Relaxed surfaces of NiAl3 (Cmcm)

Miller indices refer to the conventional cell with roughly a = 3.5 Å, b = 9.2 Å, c = 7.4 Å. A slab's termination, or an adsorbate's site, needn't be the most stable one. Unless it was free, the lattice is the bulk crystal's, which may come from another functional.

A (130) slab (24 Al and 8 Ni atoms), relaxed in RPBE:
32
Lattice="6.9778 0 0 0 7.6206 0 0 0 22.2268" pbc="T T F"
Ni 3.937 1.905 7.309
Al 6.365 1.905 7.468
Al 1.902 0.502 7.619
Al 1.902 3.308 7.619
Al 4.53 4.271 7.653
Al 4.53 7.16 7.653
Al 0.087 5.715 8.125
Ni 2.571 5.715 8.283
Ni 0.902 1.905 9.6
Al 3.537 1.905 9.672
Al 6.072 0.248 9.759
Al 6.072 3.562 9.759
Al 4.255 5.715 10.146
Al 1.745 4.212 10.18
Al 1.745 7.219 10.18
Ni 6.856 5.715 10.761
Ni 5.566 1.905 11.465
Al 3.7 0.402 12.046
Al 3.7 3.408 12.046
Al 1.189 1.905 12.081
Al 6.35 4.058 12.468
Al 6.35 7.373 12.468
Al 1.907 5.715 12.555
Ni 4.543 5.715 12.627
Ni 2.873 1.905 13.943
Al 5.357 1.905 14.102
Al 0.914 0.46 14.574
Al 0.914 3.35 14.574
Al 3.542 4.312 14.607
Al 3.542 7.119 14.607
Al 6.057 5.715 14.759
Ni 1.507 5.715 14.918

A (130) slab with CO added as an adsorbate (24 Al, 1 C, 8 Ni and 1 O atoms), relaxed in RPBE with the first 17 atoms held:
34
Lattice="6.9778 0 0 0 7.6206 0 0 0 22.2268" pbc="T T F"
Ni 3.937 1.905 6.059
Al 6.365 1.905 6.218
Al 1.902 0.502 6.369
Al 1.902 3.308 6.369
Al 4.53 4.271 6.403
Al 4.53 7.16 6.403
Al 0.087 5.715 6.875
Ni 2.571 5.715 7.033
Ni 0.902 1.905 8.35
Al 3.537 1.905 8.422
Al 6.072 0.248 8.509
Al 6.072 3.562 8.509
Al 1.745 4.212 8.93
Al 4.255 5.715 8.896
Al 1.745 7.219 8.93
Ni 6.856 5.715 9.511
Ni 5.566 1.905 10.215
Al 3.695 0.392 10.776
Al 1.193 1.905 10.822
Al 3.695 3.419 10.776
Al 6.348 4.041 11.206
Al 6.349 7.39 11.206
Ni 4.567 5.716 11.349
Al 1.897 5.715 11.386
Ni 2.907 1.905 12.676
Al 5.396 1.905 12.861
Al 0.974 0.453 13.279
Al 0.974 3.357 13.279
Al 3.63 4.3 13.343
Al 3.63 7.131 13.344
Al 6.08 5.716 13.476
Ni 1.56 5.715 13.886
C 1.636 5.711 15.677
O 1.691 5.708 16.835
